Relaxed structures: amorphous SiO2/HfO2 with an oxide layer of 75% Ti and 25% Cs

Each slab has the added oxide between SiO2 below and HfO2 above. Learned potentials melted, quenched and relaxed it. DFT then relaxed only its middle, for up to 12 steps.

A slab (Cs2Hf24O109Si24Ti6), relaxed in r2SCAN:
165
Lattice="10.5 0 0 0 10.5 0 0 0 29" pbc="T T F"
O 4.976 3.59 5.095
O 7.311 4.863 5.147
O 5.118 6.359 5.156
O 6.064 8.851 5.208
O 5.819 0.955 5.297
O 8.28 0.032 5.428
O 8.697 2.614 5.402
O 0.345 1.408 5.474
O 3.318 1.573 5.574
Si 5.746 4.946 5.612
Si 4.845 2.131 5.847
O 3.46 8.271 5.811
Si 6.719 10.214 5.832
O 9.864 5.05 5.905
Si 5.002 7.804 5.885
Si 9.296 1.217 5.978
Si 8.514 4.124 5.959
Si 1.825 1.175 6.152
O 1.703 10.051 6.157
O 1.164 7.209 6.363
Si 2.095 8.552 6.637
Si 0.31 5.913 6.937
O 5.679 4.941 7.245
O 1.847 2.175 7.44
O 5.481 2.404 7.357
O 7.958 3.794 7.456
O 5.318 7.782 7.485
O 6.62 9.999 7.47
O 9.252 0.925 7.607
O 1.253 4.799 7.669
Si 6.4 3.652 7.928
O 9.771 6.56 7.962
O 2.117 8.838 8.236
Si 1.799 3.466 8.418
Si 5.643 9.071 8.419
O 8.858 8.914 8.636
O 4.357 10.012 8.737
Si 8.993 0.017 8.914
O 3.043 3.952 9.327
Si 9.378 7.452 9.276
Si 2.896 9.735 9.32
O 0.729 2.856 9.5
O 6.391 3.482 9.488
O 2.33 0.684 9.729
O 10.339 0.26 9.762
O 7.786 0.562 9.867
O 6.136 8.543 9.872
O 8.249 6.512 9.975
Si 0.926 1.388 10.139
O 0.001 7.688 10.466
O 2.965 8.771 10.571
O 3.7 6.105 10.706
Si 3.326 4.511 10.845
Si 6.096 3.559 11.057
Si 7.486 0.792 11.45
O 4.517 3.537 11.378
O 6.509 5.061 11.457
Si 7.75 6.094 11.469
Si 3.367 7.502 11.461
Si 6.131 8.57 11.506
O 0.804 1.585 11.729
O 6.832 2.254 11.697
O 2.158 4.413 11.958
Si 0.481 7.949 12.037
O 6.481 10.099 11.965
O 7.243 7.537 12.079
O 4.725 8.072 12.174
O 8.844 0.636 12.328
O 2 7.334 12.328
O 0.519 9.552 12.285
O 8.79 5.294 12.383
Si 10.452 0.528 12.6
O 10.065 7.335 13.18
Ti 2.204 4.703 13.794
O 3.951 5.387 13.943
O 0.325 3.904 14.018
O 0.257 0.899 14.125
Hf 9.658 5.574 14.117
O 5.905 2.968 14.48
O 2.905 3.324 14.825
O 1.353 6.054 14.9
Ti 4.591 4.061 14.984
Ti 0.138 2.391 15.234
Cs 3.183 10.381 15.239
O 8.085 4.839 15.339
Cs 8.373 9.635 15.324
O 8.921 2.203 15.63
O 9.558 6.855 15.859
Hf 7.155 2.965 16.074
O 1.048 1.541 16.499
O 5.519 4.421 16.592
Ti 0.698 6.158 16.634
O 0.309 4.438 16.667
O 6.478 1.254 16.833
O 6.764 7.41 16.868
Hf 8.096 5.996 16.988
O 2.54 3.013 18.089
O 7.642 3.891 18.081
O 1.861 5.976 18.061
O 2.037 9.829 18.086
O 4.628 9.618 18.193
O 9.692 10.157 18.17
Hf 0.799 0.812 18.338
O 9.636 6.273 18.306
Ti 1.236 4.118 18.448
O 4.498 6.249 18.385
Hf 5.713 7.931 18.528
Hf 5.892 0.736 18.65
O 10.393 2.797 18.632
Hf 5.691 4.596 18.628
O 5.08 2.674 18.692
O 7.003 9.375 19.091
O 7.119 6.224 19.232
O 7.516 1.296 19.668
Hf 8.852 2.778 19.834
Hf 3.118 9.671 19.769
Hf 8.741 9.927 19.848
Hf 3.406 2.663 19.925
Hf 3.047 6.323 19.899
O 2.118 1.066 19.952
Ti 8.851 6.345 19.962
O 2.018 4.445 20.121
O 2.079 7.983 20.094
O 4.606 0.877 20.34
O 4.634 7.982 20.332
O 9.918 1.066 20.4
O 4.621 4.539 20.373
O 9.524 4.635 20.402
O 9.472 8.041 20.362
O 3.38 2.787 22.024
O 8.631 2.783 22.023
O 3.382 6.28 22.019
O 8.629 6.285 22.019
O 3.379 9.796 22.016
O 8.628 9.795 22.015
O 0.655 2.785 22.223
O 5.905 2.781 22.213
O 0.652 6.282 22.216
O 5.903 6.278 22.22
O 0.653 9.786 22.213
O 5.902 9.781 22.216
Hf 4.786 1.032 22.505
Hf 10.036 1.035 22.508
Hf 4.787 4.528 22.51
Hf 10.039 4.531 22.511
Hf 4.792 8.03 22.506
Hf 10.04 8.035 22.503
Hf 2.123 2.783 23.61
Hf 7.37 2.779 23.605
Hf 2.125 6.282 23.602
Hf 7.375 6.279 23.604
Hf 2.124 9.787 23.6
Hf 7.375 9.783 23.602
O 0.971 1.032 24.034
O 3.413 1.035 23.978
O 6.219 1.032 24.031
O 8.662 1.031 23.98
O 0.974 4.536 24.037
O 3.415 4.534 23.982
O 6.222 4.527 24.035
O 8.662 4.534 23.979
O 0.977 8.034 24.025
O 3.416 8.036 23.972
O 6.228 8.03 24.031
O 8.667 8.036 23.972

A slab (Cs2Hf24O109Si24Ti6), relaxed in r2SCAN:
165
Lattice="10.5 0 0 0 10.5 0 0 0 30" pbc="T T F"
O 4.485 0.013 5.113
O 4.401 7.62 5.175
O 4.502 2.638 5.659
Si 3.951 9.093 5.712
O 2.312 8.982 5.753
O 3.802 5.15 5.855
Si 5.057 1.201 6.11
O 6.688 1.162 6.275
O 2.048 3.235 6.487
Si 3.596 3.694 6.503
Si 4.222 6.594 6.456
O 0.42 6.954 6.89
Si 1.615 8.083 6.962
O 10.227 4.294 7.112
O 8.996 0.065 7.162
O 5.656 6.439 7.198
O 4.698 9.013 7.175
O 8.428 6.353 7.388
O 2.917 7.122 7.371
Si 7.608 0.792 7.591
O 4.47 0.941 7.627
Si 0.862 3.185 7.587
Si 9.959 5.845 7.629
O 0.477 1.61 7.77
O 0.916 9.347 7.763
Si 10.395 0.1 8.024
O 4.059 3.789 8.051
Si 6.963 6.134 8.091
Si 5.059 10.08 8.323
O 6.933 4.547 8.381
O 8.03 2.126 8.462
O 6.671 10.283 8.49
O 1.39 3.783 9.014
O 10.33 6.143 9.216
Si 7.288 3.297 9.348
Si 3.034 3.539 9.333
O 6.904 7.074 9.426
O 4.155 9.439 9.534
O 10.174 0.126 9.594
O 3.44 2.048 9.918
O 1.902 7.79 9.913
O 5.942 2.737 10.032
Si 0.489 7.091 10.367
O 8.225 3.805 10.576
O 3.397 4.535 10.56
Si 3.021 8.833 10.554
Si 4.799 1.94 10.838
O 9.929 8.287 10.785
Si 9.624 9.891 10.883
O 8.084 10.341 10.916
Si 6.774 7.054 11.043
O 2.172 10.093 11.123
O 5.451 0.492 11.166
O 5.493 6.21 11.51
O 0.772 6.169 11.676
O 8.07 6.249 11.656
O 6.582 8.534 11.732
O 3.695 8.071 11.807
Si 6.735 10.169 11.783
Si 8.202 4.642 11.975
Si 3.304 3.981 12.096
O 4.317 2.688 12.225
O 10.329 10.489 12.223
O 1.716 3.724 12.361
Si 1.409 10.187 12.562
O 9.647 4.394 12.699
Si 0.683 4.94 12.732
Ti 4.454 6.822 12.908
O 7.039 4.191 12.997
O 7.029 0.381 13.207
O 3.786 5.097 13.166
O 1.511 8.797 13.396
O 2.099 0.682 13.609
O 4.69 9.909 13.876
O 1.052 5.405 14.232
O 5.853 6.629 14.159
Cs 9.337 7.723 14.194
Ti 5.659 0.786 14.431
Ti 6.086 4.591 14.565
Cs 9.623 1.837 14.688
O 3.429 7.408 14.743
Hf 2.852 9.582 14.742
O 5.758 2.759 15.077
O 7.355 4.999 15.671
Hf 2.293 5.953 15.701
O 6.628 0.534 15.92
O 4.009 0.886 15.931
O 4.504 5.191 15.863
Hf 5.326 7.182 16.098
O 7.13 8.099 16.195
O 1.568 9.883 16.221
O 4.45 8.97 16.447
O 0.914 6.854 16.696
Ti 6.055 2.091 16.872
Si 4.345 10.389 17.135
O 2.301 4.514 17.225
O 7.544 2.863 17.419
O 9.856 8.835 17.448
O 9.864 1.141 17.612
O 3.522 6.847 17.596
Ti 8.091 8.615 17.617
Hf 7.903 4.827 17.725
O 9.894 4.817 17.689
O 4.651 2.971 17.847
O 6.029 5.962 17.75
Hf 4.216 4.896 17.98
Hf 0.942 10.332 17.982
O 1.816 1.81 18.106
O 5.37 0.637 18.175
O 3.19 10.146 18.334
Hf 0.039 7 18.449
Hf 0.919 3.698 18.501
O 8.381 6.979 18.502
O 7.82 10.155 18.533
O 5.561 8.394 18.939
Hf 3.506 8.181 19.114
O 1.434 8.449 19.124
Ti 9.045 1.202 19.2
Hf 3.547 1.636 19.272
O 7.39 4.809 19.608
O 0.801 5.583 19.721
O 10.178 2.686 19.851
O 4.574 5.502 19.927
Hf 6.445 6.546 19.89
O 7.319 1.635 19.985
O 2.393 3.485 19.965
Hf 6.45 10.1 20.008
O 10.144 10.437 19.969
O 4.766 2.698 20.536
O 2.174 0.898 20.629
O 4.605 0.152 20.665
O 7.247 8.4 20.799
O 9.945 7.629 20.934
O 3.811 7.886 21.02
Hf 0.94 2.392 21.457
Hf 3.706 4.216 21.499
Hf 6.348 2.34 21.744
Hf 0.399 9.388 21.736
Hf 0.564 5.998 21.775
O 6.881 6.181 21.845
O 7.122 0.351 21.938
O 2.577 5.721 22.083
Hf 3.481 0.63 22.318
O 0.17 4.055 22.364
Hf 8.343 7.673 22.399
O 0.129 0.887 22.46
O 2.728 2.558 22.49
O 5.362 4.182 22.592
O 2.195 9.685 22.621
O 8.15 2.761 22.656
O 1.109 7.596 22.869
Hf 3.2 7.754 22.873
O 9.285 9.352 23.017
O 5.197 1.372 23.142
O 9.406 6.095 23.105
Hf 8.918 1.011 23.576
Hf 6.004 5.895 23.615
O 4.317 9.486 23.573
Hf 6.236 9.938 23.555
O 6.802 7.966 23.725
Hf 9.043 4.138 23.79
O 4.25 6.626 24.117
O 7.389 4.896 24.589
O 7.476 0.319 24.746
O 9.641 2.482 24.695

A slab (Cs2Hf24O109Si24Ti6), relaxed in r2SCAN:
165
Lattice="10.5 0 0 0 10.5 0 0 0 29" pbc="T T F"
O 0.985 2.749 5.079
O 1.237 5.369 5.206
O 4.037 5.784 5.277
O 2.299 7.861 5.431
O 2.121 0.061 5.453
O 10.129 0.573 5.454
O 9.185 4.072 5.662
Si 1.067 1.28 5.788
O 7.373 2.01 5.841
Si 0.334 4.105 5.776
O 6.572 4.59 5.765
Si 2.515 6.272 5.754
O 6.233 7.219 5.825
O 8.583 8.67 5.758
Si 5.492 5.781 6.091
Si 7.741 3.559 6.293
Si 1.964 9.177 6.328
O 6.373 9.893 6.298
Si 9.562 9.841 6.366
Si 7.108 8.425 6.457
Si 7.122 0.737 6.856
O 0.416 9.106 6.878
O 8.574 0.166 7.383
O 1.441 1.63 7.357
O 0.587 4.054 7.377
O 2.531 6.176 7.371
O 5.068 5.57 7.651
O 2.905 9.26 7.654
O 7.752 3.458 7.948
O 3.155 3.699 7.922
O 7.347 8.009 8.017
O 6.284 1.317 8.113
Si 1.657 3.068 8.093
Si 3.575 5.255 8.206
Si 6.91 2.552 8.965
O 9.419 8.831 9.126
Si 2.832 9.324 9.272
Si 7.858 8.585 9.486
O 5.684 3.417 9.579
O 2.789 0.379 9.744
O 1.434 2.694 9.666
O 3.266 5.598 9.723
O 1.474 8.594 9.788
O 0.183 0.358 10.129
O 7.832 1.927 10.143
O 4.021 8.536 10.074
Si 0.053 9.251 10.167
O 7.197 9.898 10.227
Si 1.54 1.225 10.366
O 7.93 7.41 10.652
Si 7.152 0.802 11.152
Si 5.397 3.13 11.152
Si 3.405 5.287 11.279
O 5.64 1.521 11.354
O 3.925 3.764 11.512
Si 4.292 8.083 11.611
O 10.068 8.652 11.611
O 4.417 6.47 11.787
O 6.431 4.095 11.949
O 9.931 6.038 11.914
Si 9.037 7.393 11.851
O 1.691 1.26 11.972
O 2.02 5.514 12.062
O 5.512 8.936 12.315
O 0.244 3.584 12.407
O 7.842 0.755 12.599
Si 0.551 5.139 12.656
O 3.23 8.612 12.795
Ti 0.922 2.187 13.317
O 8.425 7.579 13.338
Si 4.493 9.471 13.527
Si 6.588 4.011 13.558
O 4.139 0.509 13.668
O 7.983 3.273 13.836
O 5.341 3.084 14.04
O 10.084 1.329 14.248
O 6.466 5.499 14.226
O 0.664 5.331 14.264
Ti 8.263 1.542 14.367
O 2.309 2.534 14.387
Cs 0.691 9.111 14.392
Ti 4.057 2.047 14.806
Ti 7.706 6.746 14.789
Cs 3.608 5.827 15.011
O 4.964 8.833 14.955
O 7.227 0.09 15.167
O 8.845 5.653 15.569
Ti 0.105 5.421 16.042
Ti 5.957 9.92 16.145
O 4.624 0.723 16.179
O 8.113 2.266 16.184
O 7.547 7.952 16.156
O 4.017 3.127 16.328
O 1.002 6.96 16.335
O 0.573 3.963 17.109
O 6.384 0.802 17.908
Hf 4.479 2.018 17.855
O 5.888 8.879 17.857
O 9.845 8.854 17.913
O 2.572 0.964 17.958
O 9.707 6.294 18.007
O 2.847 8.73 18.043
Hf 7.895 2.172 18.063
O 2.865 6.241 18.125
O 6.28 6.349 18.126
Hf 8.089 7.631 18.069
O 9.843 1.331 18.194
Hf 1.07 7.642 18.252
Hf 1.156 2.384 18.355
Hf 4.482 7.516 18.548
O 5.965 3.299 18.559
O 3.107 3.268 18.84
O 8.303 3.889 19.118
Hf 6.463 4.962 19.522
Hf 9.771 10.233 19.496
Hf 2.638 4.967 19.618
Hf 9.795 5.078 19.6
O 7.958 9.007 19.554
Hf 6.224 10.135 19.584
Hf 2.739 10.175 19.55
O 0.837 3.8 19.788
O 0.998 9.085 19.775
O 4.518 0.945 19.909
O 7.959 1.004 20.008
O 4.553 5.946 20.027
O 8.063 6.285 20.043
O 1.016 6.368 19.98
O 4.523 8.836 20.017
O 1.077 1.069 20.056
O 2.764 5.104 21.692
O 6.274 5.109 21.688
O 9.771 5.108 21.694
O 2.767 10.352 21.69
O 6.276 10.356 21.688
O 9.777 10.355 21.683
O 2.769 2.376 21.89
O 6.272 2.38 21.88
O 9.77 2.383 21.881
O 2.779 7.629 21.887
O 6.279 7.632 21.878
O 9.782 7.63 21.886
Hf 1.018 1.262 22.173
Hf 4.522 1.265 22.175
Hf 8.024 1.264 22.169
Hf 1.028 6.513 22.18
Hf 4.528 6.516 22.173
Hf 8.028 6.515 22.174
Hf 2.77 3.848 23.275
Hf 6.273 3.849 23.269
Hf 9.771 3.848 23.275
Hf 2.78 9.098 23.275
Hf 6.281 9.098 23.27
Hf 9.781 9.101 23.271
O 4.521 5.139 23.641
O 8.019 5.141 23.647
O 1.023 10.387 23.645
O 4.525 10.389 23.643
O 8.032 10.389 23.639
O 1.016 2.696 23.702
O 4.524 2.7 23.7
O 8.02 2.699 23.698
O 1.022 5.137 23.652
O 1.033 7.945 23.707
O 4.535 7.948 23.702
O 8.028 7.948 23.7

A slab (Cs2Hf24O109Si24Ti6), relaxed in r2SCAN:
165
Lattice="10.5 0 0 0 10.5 0 0 0 29" pbc="T T F"
O 5.09 1.649 5.116
O 2.459 2.173 5.131
O 3.092 10.142 5.098
O 7.808 2.2 5.38
O 2.63 7.328 5.405
Si 3.602 1.123 5.601
O 6.095 4.151 5.642
O 10.441 2.784 5.696
Si 6.279 2.517 5.832
O 2.141 4.635 5.789
O 9.418 0.23 5.859
O 0.182 6.115 5.851
Si 3.26 8.761 5.948
Si 1.507 3.139 6.028
Si 9.194 1.832 6.157
Si 1.749 6.162 6.181
O 4.846 8.746 6.172
O 8.343 5.433 6.288
O 9.32 8.074 6.415
Si 6.777 5.261 6.632
O 6.265 6.781 6.588
O 7.219 9.412 6.71
Si 9.443 6.507 6.787
Si 8.832 9.543 6.811
Si 6.088 8.315 7.078
O 3.617 1.126 7.232
O 6.202 2.205 7.431
O 2.619 8.9 7.426
O 1.699 2.822 7.623
O 8.988 1.961 7.782
O 1.749 6.509 7.789
O 6.53 4.688 8.132
Si 3.077 2.262 8.259
O 9.324 9.931 8.31
O 4.138 3.494 8.359
O 9.465 6.393 8.418
Si 5.746 3.326 8.509
Si 2.61 7.685 8.501
O 5.972 8.357 8.711
O 3.969 6.852 8.814
Si 9.542 0.887 8.891
O 0.629 0.882 9.164
O 2.83 1.895 9.823
Si 5 7.709 9.805
O 1.872 8.03 9.896
O 6.215 2.9 9.987
Si 9.537 6.408 9.992
O 8.826 1.037 10.33
Si 1.503 1.23 10.466
O 8.181 5.738 10.54
O 0.446 5.767 10.542
O 4.233 8.912 10.575
O 9.764 7.899 10.661
O 5.824 6.889 10.918
O 2.029 10.467 11.306
O 0.478 2.15 11.392
Ti 0.866 7.357 11.358
Si 6.695 3.138 11.499
Si 9.366 1.867 11.614
Si 7.004 6.027 11.6
O 8.324 3.116 11.688
Si 3.255 9.483 11.749
O 6.298 4.624 12.032
O 5.9 2.062 12.395
O 2.48 8.267 12.537
O 4.245 10.415 12.641
O 7.659 6.683 12.935
O 9.216 1.161 13.043
O 10.41 6.698 12.958
Si 5.437 0.782 13.287
Si 9.05 7.193 13.639
O 9.092 8.841 13.589
O 6.775 10.427 13.574
O 2.599 5.875 14.036
Ti 8.49 10.404 14.145
Ti 2.603 7.504 14.419
Cs 0.43 4.055 14.52
O 4.922 1.389 14.693
O 4.465 8.231 14.716
Cs 5.007 4.624 14.972
O 1.022 8.15 15.124
O 10.214 0.147 15.307
O 8.995 6.931 15.251
O 7.985 9.707 15.975
Hf 9.922 8.537 16.131
O 3.123 2.521 16.346
O 3.08 10.038 16.277
Ti 4.262 1.191 16.371
Ti 4.359 8.566 16.41
O 8.893 2.136 16.544
O 3.142 7.134 16.501
Si 10.094 1.076 16.631
O 5.521 10.09 17.002
O 0.963 1.604 17.349
O 5.584 2.101 17.502
Ti 7.187 9.639 17.598
O 5.966 7.766 17.708
O 9.993 10.307 17.733
O 8.765 4.65 17.823
O 8.576 8.024 17.838
O 0.759 8.051 17.78
O 1.049 4.703 17.89
O 3.517 4.682 17.908
O 6.297 4.668 17.872
Hf 7.567 2.903 17.994
Hf 1.907 10.005 18.005
Hf 2.381 2.993 18.238
Hf 2.321 6.365 18.216
Hf 7.571 6.25 18.268
O 7.594 0.763 18.474
O 3.319 0.885 18.491
O 3.292 8.64 18.603
Hf 5.158 1.27 19.368
O 9.028 2.721 19.437
Hf 10.184 4.499 19.383
Hf 4.92 4.599 19.398
Hf 4.955 8.005 19.517
Hf 10.018 8.027 19.496
Hf 9.557 0.714 19.647
O 3.854 2.913 19.702
O 3.767 6.338 19.672
O 8.979 6.283 19.72
O 5.835 9.828 19.832
O 0.913 9.938 19.847
O 6.387 2.892 19.879
O 1.088 2.976 19.883
O 1.008 6.429 19.879
O 6.32 6.36 19.905
O 8.757 9.535 20.057
O 5.122 1.096 21.567
O 10.372 1.101 21.555
O 5.117 4.591 21.569
O 10.367 4.597 21.556
O 5.119 8.087 21.569
O 10.37 8.098 21.557
O 2.401 1.096 21.751
O 7.65 1.094 21.761
O 2.397 4.6 21.753
O 7.644 4.591 21.769
O 2.399 8.098 21.753
O 7.647 8.093 21.764
Hf 1.284 2.847 22.035
Hf 1.283 6.348 22.037
Hf 1.284 9.848 22.037
Hf 6.533 2.841 22.056
Hf 6.533 6.342 22.055
Hf 6.536 9.843 22.051
Hf 3.868 1.094 23.148
Hf 9.125 1.095 23.146
Hf 3.866 4.595 23.15
Hf 9.125 4.592 23.148
Hf 3.866 8.094 23.15
Hf 9.123 8.094 23.147
O 5.163 2.841 23.528
O 10.42 2.847 23.513
O 5.164 6.34 23.528
O 10.419 6.345 23.514
O 5.162 9.844 23.518
O 10.418 9.85 23.512
O 2.721 2.847 23.564
O 7.978 2.841 23.581
O 2.72 6.348 23.569
O 7.979 6.345 23.577
O 2.72 9.846 23.572
O 7.977 9.846 23.577

A slab (Cs2Hf24O109Si24Ti6), relaxed in r2SCAN:
165
Lattice="10.5 0 0 0 10.5 0 0 0 29" pbc="T T F"
O 4.387 8.602 5.128
O 2.157 7.042 5.268
O 7.006 9.18 5.293
O 1.742 9.541 5.346
O 4.971 0.527 5.538
O 9.665 8.575 5.555
Si 2.89 8.423 5.703
Si 5.517 9.542 5.844
O 10.315 5.756 5.947
O 5.868 2.868 5.982
O 2.182 4.626 6.007
O 10.125 0.453 6.075
O 7.888 6.806 6.051
Si 8.16 8.385 6.126
O 8.047 4.34 6.152
Si 1.388 6 6.245
Si 0.329 9.527 6.165
O 3.144 2.26 6.29
Si 4.702 1.822 6.449
O 0.4 2.81 6.466
Si 8.85 5.644 6.616
Si 1.938 3.24 6.77
Si 7.188 3.207 6.874
Si 9.874 1.693 7.047
O 8.286 2.009 7.029
O 3.113 8.473 7.32
O 5.635 9.435 7.458
O 8.072 8.752 7.721
O 0.643 9.047 7.703
O 1.496 6.551 7.776
O 4.987 1.571 8.041
O 8.966 5.626 8.239
Si 1.843 8.073 8.244
O 6.578 3.609 8.344
O 1.97 3.516 8.355
O 10.328 1.296 8.532
Si 6.776 9.222 8.585
Si 5.336 2.864 9.01
O 4.251 4.04 9.245
O 6.327 7.951 9.624
O 6.888 10.394 9.741
Si 2.764 3.504 9.787
Si 9.049 5.184 9.761
O 1.967 8.184 9.847
Si 0.09 1.282 10.085
O 6.102 2.3 10.298
O 8.993 3.638 10.289
O 3.414 2.087 10.357
O 0.007 5.553 10.373
O 7.885 5.994 10.429
O 0.952 10.484 10.43
O 0.971 2.595 10.461
O 9.251 1.326 10.914
Si 6.765 7.019 10.891
Si 6.431 0.878 10.975
O 2.276 4.465 11.05
Si 1.098 8.982 10.968
O 10.157 8.259 11.203
Ti 0.478 4.119 11.366
O 5.711 5.964 11.627
Si 8.477 2.636 11.658
O 5.013 0.604 11.777
Si 4.062 1.97 11.844
O 7.583 7.942 12.006
O 7.396 1.369 12.192
O 7.396 3.824 12.218
O 4.757 3.398 12.326
Si 9.169 7.854 12.431
O 1.882 9.189 12.389
Si 5.971 4.535 12.461
O 9.763 3.188 12.642
O 2.808 1.655 12.811
O 9.568 6.357 12.992
Ti 1.872 0.194 13.433
O 0.304 1.112 13.578
O 9.428 8.924 13.626
O 6.038 4.942 14.04
O 0.415 4.475 14.406
Si 9.929 5.785 14.503
Ti 10.439 2.607 14.562
Cs 6.509 10.201 14.566
O 3.424 0.099 14.723
Cs 3.245 4.928 14.752
O 0.322 7.028 15.155
O 1.086 9.886 15.197
O 8.596 5.421 15.313
Ti 10.086 8.697 15.318
Hf 7.171 3.956 15.364
O 8.775 2.587 15.454
O 1.419 2.113 15.784
O 5.5 2.881 15.828
O 8.489 8.399 16.042
Ti 2.429 0.268 16.111
O 7.173 3.984 17.437
O 2.846 9.382 17.41
O 3.328 1.353 17.487
O 10.479 9.101 17.531
O 6.873 1.387 17.644
O 3.254 3.884 17.636
O 10.31 1.3 17.652
Hf 5.059 2.518 17.713
O 10.348 3.829 17.684
O 6.674 6.562 17.677
O 3.517 6.839 17.728
O 10.297 6.662 17.776
O 6.576 8.983 17.846
Hf 8.658 2.442 17.936
Hf 1.508 2.592 17.91
Hf 8.453 7.73 17.927
Hf 1.541 7.759 18.02
Ti 5.189 7.581 18.297
Hf 10.32 10.386 19.126
Hf 6.879 5.089 19.159
Hf 3.351 5.168 19.169
Hf 10.315 5.176 19.172
Hf 3.292 10.426 19.166
Hf 6.798 10.471 19.152
O 1.597 1.044 19.342
O 5.021 0.986 19.292
O 8.585 0.997 19.42
O 5.164 3.741 19.445
O 8.52 6.227 19.43
O 1.633 6.255 19.389
O 8.618 8.987 19.539
O 8.542 3.683 19.605
O 1.586 3.769 19.627
O 5.137 6.27 19.597
O 4.824 8.906 19.607
O 1.565 8.958 19.633
O 3.31 4.859 21.279
O 6.812 4.856 21.279
O 10.31 4.858 21.278
O 3.317 10.104 21.274
O 6.811 10.108 21.277
O 10.318 10.11 21.274
O 3.313 2.331 21.465
O 6.809 2.33 21.47
O 10.311 2.333 21.472
O 3.311 7.58 21.475
O 6.815 7.578 21.467
O 10.307 7.582 21.473
Hf 1.562 3.448 21.758
Hf 8.559 3.448 21.76
Hf 5.06 3.45 21.76
Hf 1.56 8.695 21.758
Hf 5.064 8.696 21.759
Hf 8.56 8.698 21.758
Hf 3.313 0.86 22.856
Hf 6.81 0.863 22.861
Hf 10.312 0.861 22.858
Hf 3.308 6.11 22.865
Hf 6.811 6.112 22.862
Hf 10.306 6.11 22.863
O 1.558 4.814 23.234
O 5.058 4.818 23.235
O 8.559 4.818 23.233
O 1.565 10.065 23.229
O 5.064 10.067 23.231
O 8.565 10.071 23.226
O 1.565 2.006 23.281
O 5.059 2.011 23.288
O 8.559 2.011 23.287
O 1.555 7.257 23.287
O 5.064 7.259 23.286
O 8.557 7.262 23.293
